Relaxed surfaces of ZrO2 (Pbca)

Miller indices refer to the conventional cell with roughly a = 10.2 Å, b = 5.2 Å, c = 5.3 Å. A slab's termination, or an adsorbate's site, needn't be the most stable one. Unless it was free, the lattice is the bulk crystal's, which may come from another functional.

A (311) slab (80 O and 40 Zr atoms), relaxed in r2SCAN:
120
Lattice="7.4481 0 0 3.472 15.1414 0 0 0 27.4985" pbc="T T F"
O 3.164 0.467 7.167
O 5.078 2.904 7.595
O 1.48 3.125 7.851
O 6.164 7.109 7.855
O 3.564 5.857 7.97
Zr 1.681 1.142 8.21
Zr 4.855 0.786 8.308
O 7.98 9.382 8.4
Zr 3.428 3.986 8.459
O 8.78 14.008 8.455
O 6.963 1.345 8.596
O 4.224 9.561 8.642
Zr 6.807 3.525 8.677
Zr 4.474 7.481 8.847
O 5.543 12.309 8.828
Zr 7.705 7.416 9.08
Zr 6.212 10.487 9.207
O 7.689 5.294 9.272
O 3.252 1.78 9.359
Zr 9.668 10.136 9.432
O 2.393 7.918 9.565
O 5.125 4.133 9.766
O 7.996 11.449 9.77
O 3.026 12.016 9.931
O 1.421 0.006 9.958
O 6.172 8.373 10.066
O 2.596 4.345 10.305
Zr 8.786 13.244 10.294
O 5.154 0.456 10.437
O 7.496 3 10.536
Zr 4.809 12.953 10.55
O 4.386 6.647 10.844
Zr 7.128 0.982 11.008
O 5.482 10.986 11.028
O 8.047 6.951 11.236
O 6.793 13.764 11.224
Zr 3.136 0.793 11.272
Zr 8.299 4.809 11.295
O 9.41 9.69 11.362
O 10.495 14.037 11.53
Zr 4.273 4.549 11.585
Zr 2.65 7.693 11.714
O 3.905 2.577 11.994
Zr 6.058 7.473 12.026
O 6.287 5.238 12.132
O 1.392 1.226 12.252
O 4.356 8.702 12.338
O 2.565 5.622 12.472
O 8.672 12.339 12.488
O 6.869 9.254 12.693
O 6.357 1.611 12.796
O 4.971 12.689 12.832
Zr 5.163 10.487 13.024
O 3.885 0.269 13.16
Zr 8.577 10.282 13.213
O 8.216 3.883 13.328
Zr 7.004 13.376 13.402
O 9.293 8.287 13.518
Zr 10.418 13.16 13.564
O 3.144 10.965 13.707
O 4.472 4.249 13.791
Zr 4.646 2.054 13.934
O 5.771 6.927 13.981
Zr 0.613 1.837 14.096
O 6.848 11.331 14.171
Zr 6.487 4.932 14.286
O 3.731 14.944 14.339
Zr 2.453 4.726 14.475
O 2.645 2.525 14.667
O 8.707 13.603 14.702
O 8.195 5.96 14.805
O 6.392 2.875 15.01
O 5.051 9.592 15.027
O 3.26 6.511 15.161
O 6.224 13.988 15.247
O 8.777 9.976 15.367
Zr 9.006 7.741 15.472
O 3.711 12.637 15.504
Zr 4.967 7.521 15.785
Zr 3.343 10.665 15.913
O 4.569 1.177 15.968
O 5.654 5.523 16.137
Zr 6.765 10.405 16.203
Zr 4.48 14.421 16.226
O 0.823 1.449 16.274
O 7.018 8.262 16.263
O 2.134 4.228 16.47
Zr 7.937 14.232 16.49
O 3.23 8.567 16.655
Zr 2.807 2.261 16.949
O 7.568 12.214 16.963
O 9.91 14.758 17.061
Zr 6.278 1.97 17.204
O 5.02 10.869 17.193
O 8.892 6.841 17.432
O 2.723 0.066 17.54
O 4.591 3.198 17.568
O 7.068 3.765 17.729
O 9.939 11.081 17.732
O 5.223 7.296 17.933
Zr 5.397 5.078 18.067
O 4.364 13.433 18.14
O 7.376 9.92 18.227
Zr 1.404 4.727 18.291
Zr 7.359 7.798 18.418
O 2.073 2.905 18.67
Zr 3.142 7.733 18.652
Zr 8.258 11.689 18.822
O 3.392 5.653 18.856
O 8.101 13.869 18.902
O 6.284 1.206 19.043
Zr 4.188 11.228 19.039
O 7.084 5.832 19.099
Zr 10.209 14.428 19.191
Zr 5.936 14.072 19.288
O 4.052 9.357 19.528
O 8.9 8.105 19.643
O 6.136 12.088 19.647
O 9.986 12.31 19.903
O 4.452 14.747 20.331

A (411) slab (80 O and 40 Zr atoms), relaxed in r2SCAN:
120
Lattice="7.4481 0 0 -0.336 18.0636 0 0 0 27.1311" pbc="T T F"
O 6.74 2.664 7.075
O 1.235 4.956 7.92
O 1.062 0.75 8.233
O 5.108 5.115 8.232
Zr 0.991 2.72 8.259
Zr 5.278 3.125 8.253
O 3.119 3.235 8.61
O 7.168 7.761 8.694
O 2.36 8.942 8.738
Zr 7.051 5.854 8.969
Zr 2.954 5.395 9.085
O 2.955 17.319 9.175
O 6.913 3.516 9.474
O 4.192 11.13 9.545
O 5.039 1.755 9.847
Zr 0.675 9.212 9.775
O 0.42 11.283 9.821
O 3.882 7.008 9.945
Zr 3.907 9.103 9.991
Zr 1.308 18.015 9.974
O 5.136 15.69 10.237
O 1.312 5.808 10.272
O 1.728 13.975 10.307
Zr 4.562 17.559 10.333
O 1.441 2.075 10.353
Zr 2.421 12.137 10.465
O 6.042 9.538 10.564
Zr 5.868 11.731 10.694
O 6.93 0.164 10.809
O 3.708 4.589 10.837
O 6.226 5.919 10.856
Zr 3.373 2.593 11.033
O 2.375 9.923 11.086
Zr 6.783 2.302 11.236
O 4.207 13.007 11.157
O 3.218 0.459 11.409
O 6.682 13.508 11.45
O 0.578 8.115 11.649
O 1.059 16.637 11.736
Zr 4.487 6.254 11.938
Zr 4.999 14.689 11.962
O 4.253 8.375 12.096
Zr 0.998 14.417 12.1
O 0.146 3.945 12.179
Zr 0.462 5.978 12.165
O 5.074 2.578 12.308
O 1.72 12.409 12.334
O 4.776 17.017 12.38
O 5.606 11.05 12.567
Zr 6.297 9.025 12.658
O 2.484 6.573 12.778
O 2.973 15.105 12.848
O 0.173 1.464 12.942
O 2.613 2.993 12.894
Zr 2.265 8.778 12.911
Zr 6.82 17.478 12.904
Zr 2.752 17.261 13.144
O 6.21 6.905 13.17
O 0.554 9.975 13.347
O 6.678 15.35 13.277
O 3.086 10.452 13.784
O 4.41 5.076 13.854
Zr 0.888 3.166 13.987
O 4.878 13.521 13.961
O 3.803 0.899 14.189
Zr 4.268 2.948 14.227
Zr 1.375 11.648 14.22
O 1.027 17.433 14.237
O 0.667 5.321 14.283
O 1.156 13.853 14.353
Zr 4.791 11.401 14.473
O 5.482 9.377 14.564
O 6.312 3.409 14.751
O 1.92 8.018 14.798
O 6.015 17.848 14.823
Zr 2.642 6.009 15.031
O 6.835 12.052 15.035
Zr 3.178 14.448 14.966
O 3.494 16.482 14.952
Zr 6.089 5.738 15.169
Zr 6.601 14.173 15.193
O 2.581 3.789 15.396
O 3.062 12.312 15.482
O 0.759 1.903 15.722
O 4.406 6.918 15.681
Zr 4.641 0.061 15.895
O 6.881 7.42 15.974
O 1.265 10.503 16.045
Zr 0.267 17.833 16.098
O 4.494 2.199 16.322
O 4.862 14.507 16.275
O -0.068 15.837 16.294
Zr 5.22 8.695 16.438
O 5.046 10.888 16.567
Zr 1.219 8.289 16.666
O 2.535 0.288 16.778
Zr 6.526 2.867 16.798
O 1.913 6.451 16.824
O 5.953 4.737 16.895
O 2.328 14.619 16.859
Zr 7.182 11.323 17.14
Zr 2.332 2.412 17.157
O -0.242 13.419 17.186
O 6.385 0.608 17.284
O 3.22 9.143 17.31
Zr 2.965 11.214 17.356
O 6.896 9.297 17.586
O 4.175 16.91 17.657
O 0.685 3.108 17.956
Zr 0.686 15.031 18.046
Zr 4.038 14.572 18.162
O 1.28 11.485 18.393
O 3.92 12.665 18.437
O 0.521 17.192 18.521
O 2.914 1.613 18.898
O 5.98 15.311 18.9
Zr 5.81 17.302 18.878
Zr 2.649 17.707 18.872
O 2.405 15.471 19.211
O 4.348 17.763 20.056

A (411) slab (80 O and 40 Zr atoms), relaxed in r2SCAN:
120
Lattice="7.4481 0 0 -0.336 18.0636 0 0 0 27.0639" pbc="T T F"
O 1.993 15.224 7.649
O 2.997 5.58 8.087
O 4.009 17.399 8.447
O 3.939 13.386 8.525
Zr 3.718 15.332 8.824
O 0.254 17.641 8.825
O 4.92 7.91 8.922
Zr 0.558 15.65 8.859
O 5.187 3.832 9.166
Zr 1.497 6.088 9.207
O 1.29 8.087 9.19
O 1.91 2.193 9.314
Zr 4.685 5.742 9.266
O 5.895 15.731 9.332
Zr 2.615 0.371 9.423
O 3.239 10.698 9.526
Zr 5.658 17.979 9.644
O 6.794 6.257 9.707
O 6.062 11.938 9.794
Zr 3.241 8.811 9.948
O 2.193 16.181 10.002
O 4.372 1.177 10.124
Zr 6.633 8.417 10.106
Zr 4.162 12.348 10.149
O 6.833 1.679 10.397
O 3.07 6.557 10.434
O 0.436 14.201 10.398
O 1.239 4.746 10.806
Zr 5.16 2.872 10.922
O 4.037 14.54 10.858
O 0.117 10.059 10.953
Zr 0.138 12.128 11.047
Zr 1.147 2.52 11.133
O 4.954 8.9 11.226
O 1.888 0.526 11.293
O 4.978 5.122 11.339
O 5.362 17.197 11.445
O 2.277 12.657 11.517
Zr 6.063 15.161 11.534
O 3.148 3.194 11.847
O 2.432 8.987 11.819
Zr 2.098 14.873 11.774
Zr 6.966 5.581 11.942
O -0.131 7.637 11.864
O 6.18 13.149 12.15
O 0.371 16.093 12.119
Zr 2.958 5.334 12.195
O 6.846 3.464 12.257
O 4.254 11.196 12.742
O 2.895 16.525 12.706
O 5.062 1.61 12.915
Zr 0.697 9.309 12.921
O 3.761 7.019 13.108
Zr 4.113 9.098 13.123
O 0.47 11.454 13.095
O 1.222 5.644 13.231
Zr 1.209 17.74 13.162
O 1.288 1.926 13.306
O 5.34 15.546 13.428
Zr 4.56 17.54 13.428
Zr 2.552 12.094 13.636
O 1.772 14.089 13.635
O 6.226 5.927 13.833
O 6.16 9.645 13.758
Zr 3.335 2.474 13.94
Zr 5.903 11.895 13.902
O 6.978 0.117 13.969
O 3.687 4.552 13.956
Zr 6.751 2.262 14.143
O 2.386 9.961 14.149
O 3.194 0.376 14.322
O 4.217 13.11 14.358
O 0.603 8.107 14.807
Zr 4.491 6.237 14.869
O 6.741 13.542 14.945
O 0.932 16.486 14.914
Zr 0.482 5.991 15.122
O 5.016 2.585 15.245
O 0.131 3.934 15.2
O 4.3 8.377 15.217
Zr 5.014 14.762 15.289
Zr 1.049 14.474 15.53
O 4.835 16.978 15.547
O 1.75 12.438 15.619
O 2.47 6.449 15.725
O 2.494 2.671 15.838
O 5.56 11.045 15.771
Zr 6.301 9.051 15.931
Zr 6.974 17.506 16.017
O 7.331 1.512 16.111
Zr 2.288 8.7 16.141
O 3.075 15.095 16.205
O 6.21 6.826 16.257
O 4.378 5.014 16.63
O 0.615 9.892 16.667
O 6.676 15.433 16.666
O 3.077 10.395 16.94
Zr 2.95 17.287 16.915
Zr 0.815 3.154 16.958
Zr 4.207 2.761 17.115
O 4.919 13.453 17.061
O 1.05 17.697 17.27
O 0.654 5.314 17.357
Zr 1.454 11.656 17.42
O 4.209 0.874 17.538
Zr 4.834 11.2 17.641
O 5.538 9.378 17.749
O 1.218 13.903 17.732
Zr 2.763 5.829 17.798
O 6.158 3.484 17.874
Zr 5.951 5.483 17.857
O 2.261 7.739 17.898
O 2.528 3.662 18.142
O 6.858 11.994 18.238
Zr 6.554 13.985 18.205
Zr 3.394 14.302 18.24
O 3.173 16.249 18.539
O 3.103 12.236 18.616
O 4.451 5.992 18.977
O 5.119 14.41 19.415

A (302) slab (80 O and 40 Zr atoms), relaxed in r2SCAN:
120
Lattice="5.2069 0 0 0 25.9481 0 0 0 25.175" pbc="T T F"
O 4.589 12.122 7.394
O 3.222 25.096 7.394
O 3.481 5.695 7.699
O 4.329 18.669 7.699
Zr 4.783 7.159 8.142
O 3.8 9.022 8.117
Zr 3.028 20.133 8.142
O 4.01 21.996 8.117
Zr 2.773 0.837 8.394
O 3.816 2.726 8.421
O 1.118 8.835 8.399
Zr 5.037 13.812 8.394
O 3.994 15.7 8.421
O 1.485 21.809 8.399
O 1.345 2.489 8.628
Zr 5.186 10.595 8.601
O 1.259 15.463 8.628
Zr 2.625 23.569 8.601
Zr 2.526 4.327 8.865
O 0.922 5.813 8.898
Zr 0.077 17.301 8.865
O 1.681 18.787 8.898
O 1.137 12.406 9.116
O 1.467 25.38 9.116
O 4.162 0.574 9.763
O 3.648 13.548 9.763
Zr 2.62 8.852 9.874
Zr 5.19 21.826 9.874
O 4.121 7.251 9.974
O 3.689 20.225 9.974
Zr 5.055 2.528 10.093
O 3.801 10.724 10.115
Zr 2.755 15.502 10.093
O 4.009 23.698 10.115
O 3.922 4.425 10.424
O 3.889 17.399 10.424
O 1.182 10.332 10.561
O 1.421 23.306 10.561
O 1.327 4.087 10.772
Zr 2.332 12.221 10.763
O 1.277 17.061 10.772
Zr 0.272 25.195 10.763
Zr 0.238 5.917 10.979
O 1.576 7.462 11.023
Zr 2.366 18.891 10.979
O 1.028 20.436 11.023
O 1.054 1.141 11.185
O 1.55 14.115 11.185
O 3.618 2.286 11.785
O 4.193 15.26 11.785
O 3.435 9.011 11.956
O 4.375 21.985 11.956
Zr 4.937 10.385 12.161
Zr 2.874 23.359 12.161
O 3.9 12.31 12.3
O 3.911 25.284 12.3
Zr 2.818 4.096 12.394
Zr 4.992 17.07 12.394
O 3.899 6.049 12.538
O 3.911 19.023 12.538
O 1.296 11.987 12.637
O 1.308 24.961 12.637
Zr 2.388 0.966 12.781
Zr 0.215 13.94 12.781
O 1.296 5.726 12.875
O 1.307 18.7 12.875
Zr 2.333 7.651 13.014
Zr 0.27 20.625 13.014
O 0.832 9.024 13.219
O 1.772 21.998 13.219
O 1.589 2.776 13.39
O 1.014 15.75 13.39
O 4.153 3.92 13.99
O 3.657 16.894 13.99
O 4.179 10.573 14.152
Zr 2.841 12.118 14.196
O 3.631 23.547 14.152
Zr 4.969 25.092 14.196
O 3.88 0.974 14.403
Zr 4.935 5.814 14.411
O 3.93 13.948 14.403
Zr 2.875 18.788 14.411
O 3.786 7.704 14.614
O 4.025 20.678 14.614
O 1.285 0.636 14.751
O 1.318 13.61 14.751
Zr 0.152 2.534 15.082
O 1.198 7.311 15.06
Zr 2.451 15.508 15.082
O 1.406 20.286 15.06
O 1.518 10.785 15.201
O 1.086 23.759 15.201
Zr 0.016 9.184 15.301
Zr 2.587 22.158 15.301
O 1.044 4.487 15.412
O 1.559 17.461 15.412
O 3.74 5.63 16.059
O 4.07 18.604 16.059
Zr 2.681 0.734 16.31
O 3.526 12.223 16.277
Zr 5.129 13.708 16.31
O 4.284 25.197 16.277
O 3.862 2.572 16.547
O 3.948 15.546 16.547
Zr 2.582 7.44 16.574
Zr 0.021 20.414 16.574
O 1.391 2.335 16.754
Zr 2.434 4.224 16.781
O 3.722 9.201 16.776
O 1.213 15.309 16.754
Zr 0.169 17.198 16.781
O 4.089 22.175 16.776
Zr 2.179 10.876 17.033
Zr 0.424 23.851 17.033
O 1.197 9.013 17.058
O 1.407 21.987 17.058
O 0.878 12.34 17.476
O 1.726 25.314 17.476
O 1.985 5.913 17.781
O 0.618 18.887 17.781

A (010) slab (32 O and 16 Zr atoms), relaxed in r2SCAN:
48
Lattice="5.3257 0 0 0 10.223 0 0 0 25.4331" pbc="T T F"
O 4.813 2.62 7.681
O 3.176 7.731 7.681
O 2.107 4.841 7.797
O 0.556 9.952 7.797
Zr 3.489 3.698 8.659
Zr 4.5 8.81 8.659
Zr 0.49 1.381 8.88
Zr 2.172 6.492 8.88
O 4.103 0.351 9.529
O 3.886 5.462 9.529
O 2.089 2.655 9.767
O 0.574 7.766 9.767
O 4.726 2.712 10.305
O 3.262 7.823 10.305
O 1.559 0.265 10.566
O 1.104 5.376 10.566
Zr 3.313 1.381 11.2
Zr 4.675 6.492 11.2
Zr 0.763 3.692 11.579
Zr 1.9 8.804 11.579
O 4.414 4.765 12.216
O 3.574 9.877 12.216
O 2.052 2.322 12.55
O 0.611 7.433 12.55
O 4.715 2.322 12.883
O 3.274 7.433 12.883
O 1.751 4.765 13.217
O 0.911 9.877 13.217
Zr 3.426 3.692 13.854
Zr 4.562 8.804 13.854
Zr 0.65 1.381 14.233
Zr 2.013 6.492 14.233
O 4.222 0.265 14.867
O 3.767 5.376 14.867
O 2.063 2.712 15.128
O 0.599 7.823 15.128
O 4.752 2.655 15.666
O 3.236 7.766 15.666
O 1.44 0.351 15.904
O 1.223 5.462 15.904
Zr 3.153 1.381 16.553
Zr 4.835 6.492 16.553
Zr 0.826 3.698 16.774
Zr 1.837 8.81 16.774
O 4.77 4.841 17.636
O 3.219 9.952 17.636
O 2.15 2.62 17.752
O 0.513 7.731 17.752

A (210) slab (48 O and 24 Zr atoms), relaxed in r2SCAN:
72
Lattice="5.3257 0 0 0 14.593 0 0 0 24.4997" pbc="T T F"
O 0.52 2.45 7.565
O 3.05 2.421 7.624
O 2.143 9.746 7.565
O 4.939 9.717 7.624
O 4.695 6.686 7.724
O 3.293 13.982 7.724
Zr 1.828 4.09 7.948
O 1.981 6.174 7.881
Zr 0.835 11.386 7.948
O 0.681 13.471 7.881
Zr 1.864 0.728 8.069
Zr 0.799 8.024 8.069
O 3.451 4.39 9.129
O 4.537 11.687 9.129
Zr 4.502 2.583 9.172
Zr 3.487 9.879 9.172
Zr 3.563 6.449 9.335
Zr 4.426 13.746 9.335
O 0.769 4.001 9.569
O 1.894 11.298 9.569
O 0.477 0.828 9.672
O 3.134 0.931 9.74
O 2.186 8.124 9.672
O 4.855 8.228 9.74
O 4.844 6.005 11.142
O 3.145 13.301 11.142
O 2.169 5.976 11.172
O 0.493 13.272 11.172
O 4.539 2.94 11.289
O 3.45 10.237 11.289
Zr 1.815 0.432 11.461
Zr 0.848 7.728 11.461
Zr 0.812 4.287 11.654
Zr 1.851 11.583 11.654
O 1.856 2.491 11.766
O 0.807 9.788 11.766
O 3.47 0.685 12.734
O 4.519 7.981 12.734
Zr 3.475 6.186 12.846
Zr 4.514 13.482 12.846
Zr 3.511 2.745 13.039
Zr 4.478 10.041 13.039
O 0.787 0.236 13.211
O 1.876 7.532 13.211
O 4.832 4.497 13.328
O 3.156 11.794 13.328
O 2.181 4.468 13.358
O 0.482 11.765 13.358
O 2.192 2.245 14.759
O 4.849 2.348 14.828
O 0.471 9.541 14.759
O 3.139 9.645 14.828
O 3.432 6.471 14.93
O 4.557 13.768 14.93
Zr 0.9 4.023 15.165
Zr 1.763 11.32 15.165
Zr 0.824 0.594 15.328
Zr 1.839 7.89 15.328
O 0.788 6.082 15.371
O 1.874 13.379 15.371
Zr 3.462 2.449 16.43
Zr 4.527 9.745 16.43
O 4.644 4.298 16.619
Zr 4.491 6.383 16.552
O 3.344 11.595 16.619
Zr 3.498 13.68 16.552
O 2.032 3.787 16.776
O 0.631 11.084 16.776
O 4.806 0.726 16.935
O 2.276 0.756 16.876
O 3.182 8.023 16.935
O 0.387 8.052 16.876

A (321) slab (96 O and 48 Zr atoms), relaxed in r2SCAN:
144
Lattice="11.8559 0 0 -2.4978 12.3994 0 0 0 27.4735" pbc="T T F"
O -0.99 8.431 7.573
O 8.377 5.402 7.797
O 4.604 2.496 8.24
Zr 9.156 7.139 8.169
O 0.046 11.574 8.297
O 5.668 5.292 8.549
O 8.432 9.087 8.503
O 7.357 0.073 8.699
Zr 3.017 1.24 8.731
O 2.248 8.837 8.655
Zr 0.482 7.759 8.819
Zr -1.76 10.281 8.764
O 2.219 3.171 9.056
O 9.27 11.982 9.13
O -1.157 6.466 9.217
O 4.694 0.229 9.255
Zr 6.352 1.665 9.273
O 8.058 2.905 9.336
Zr 4.135 4.312 9.318
Zr 1.63 10.72 9.428
Zr 7.374 4.925 9.505
O 5.746 9.625 9.472
O 3.529 6.359 9.832
O 8.004 6.919 9.824
O -0.071 9.39 9.847
Zr 4.139 8.36 9.976
O -0.418 3.888 10.175
O 5.659 3.509 10.416
O 3.467 10.385 10.45
Zr 5.354 11.562 10.391
O 9.421 0.564 10.485
O 0.947 6.725 10.486
Zr 7.448 8.826 10.476
O 2.501 1.181 10.616
Zr 9.825 2.611 10.576
O 9.415 9.963 10.718
Zr 1.317 3.006 11.006
O 9.094 4.65 11.026
O 6.696 0.862 11.086
O -0.178 1.611 11.089
Zr 8.688 12.034 11.107
Zr -0.852 5.701 11.158
O 5.719 7.765 11.15
O 3.245 4.193 11.291
O 1.093 11.048 11.39
O 7.027 10.649 11.572
Zr 2.518 6.17 11.738
O 3.068 8.214 11.691
O -1.167 7.665 11.944
Zr -0.662 9.66 11.979
O 6.719 5.238 12.061
O 0.842 4.864 12.211
O 8.004 8.018 12.395
O -1.321 11.685 12.38
Zr 3.023 0.504 12.529
O 4.573 1.856 12.549
O 9.534 2.619 12.547
Zr 5.111 3.874 12.496
Zr 2.781 10.154 12.523
O 4.617 11.291 12.619
O 1.866 2.191 12.917
O 4.316 5.902 12.927
Zr 6.265 7.062 13.036
Zr 6.383 0.911 13.129
O 6.885 2.91 13.084
Zr 8.383 4.347 13.051
O 10.269 5.493 13.22
O 0.947 9.239 13.155
O 8.115 12.36 13.27
O 2.218 11.936 13.611
Zr 9.531 7.517 13.734
O -1.748 9.515 13.706
Zr 6.476 11.013 13.739
O 5.899 9.015 13.767
O 1.934 6.594 13.863
O 7.893 6.171 14.204
O 8.236 0.638 14.254
Zr 0.266 5.22 14.345
O 3.204 9.291 14.319
Zr 10.122 1.784 14.423
O -0.236 3.221 14.389
Zr -2.114 11.468 14.438
O 2.333 0.229 14.546
O 4.783 3.939 14.557
O 8.971 3.512 14.927
O 2.076 4.275 14.924
Zr 3.626 5.627 14.945
O -0.466 7.239 14.855
Zr 1.539 2.256 14.978
Zr 1.37 8.377 14.95
O 5.472 6.845 15.094
O 8.003 10.512 15.079
O 5.807 1.267 15.262
O -0.07 0.892 15.412
Zr 4.813 8.87 15.494
O 5.319 10.866 15.529
Zr 1.633 12.36 15.736
O 1.083 10.316 15.783
O 8.98 7.881 15.901
O 3.058 7.482 16.083
O 3.404 1.938 16.182
Zr 7.501 0.43 16.315
O -1.568 10.765 16.323
O 9.411 1.48 16.448
O 6.827 4.519 16.385
O -0.047 5.268 16.387
Zr 7.319 6.496 16.366
Zr 5.332 3.125 16.468
O 6.592 8.567 16.755
Zr 8.68 3.52 16.898
O 4.149 4.95 16.857
O 9.084 5.567 16.989
O 0.684 8.145 17.024
Zr 8.56 9.704 16.997
O 3.204 11.805 16.987
O 0.99 2.622 17.057
Zr -1.203 6.968 17.082
O 7.067 2.243 17.298
Zr 0.012 10.17 17.498
O 4.223 9.14 17.627
O 8.003 11.611 17.649
O 0.622 12.171 17.642
Zr 11.131 1.206 17.969
Zr 2.521 7.811 18.045
O -1.595 8.905 18.002
O 10.447 3.226 18.138
Zr 2.514 1.819 18.155
Zr 0.297 4.466 18.2
O 1.955 5.902 18.218
O 6.737 6.549 18.344
O 5.308 12.064 18.256
O 4.43 2.96 18.417
Zr 3.632 4.891 18.743
Zr 5.911 8.249 18.71
Zr 3.669 10.771 18.655
O -0.707 6.058 18.775
O 1.903 9.693 18.818
O 0.981 0.839 18.925
O 7.576 9.443 18.971
O 2.045 3.635 19.233
O 4.106 6.956 19.176
Zr 6.851 11.391 19.304
O 10.128 0.729 19.676
O 5.141 10.099 19.901
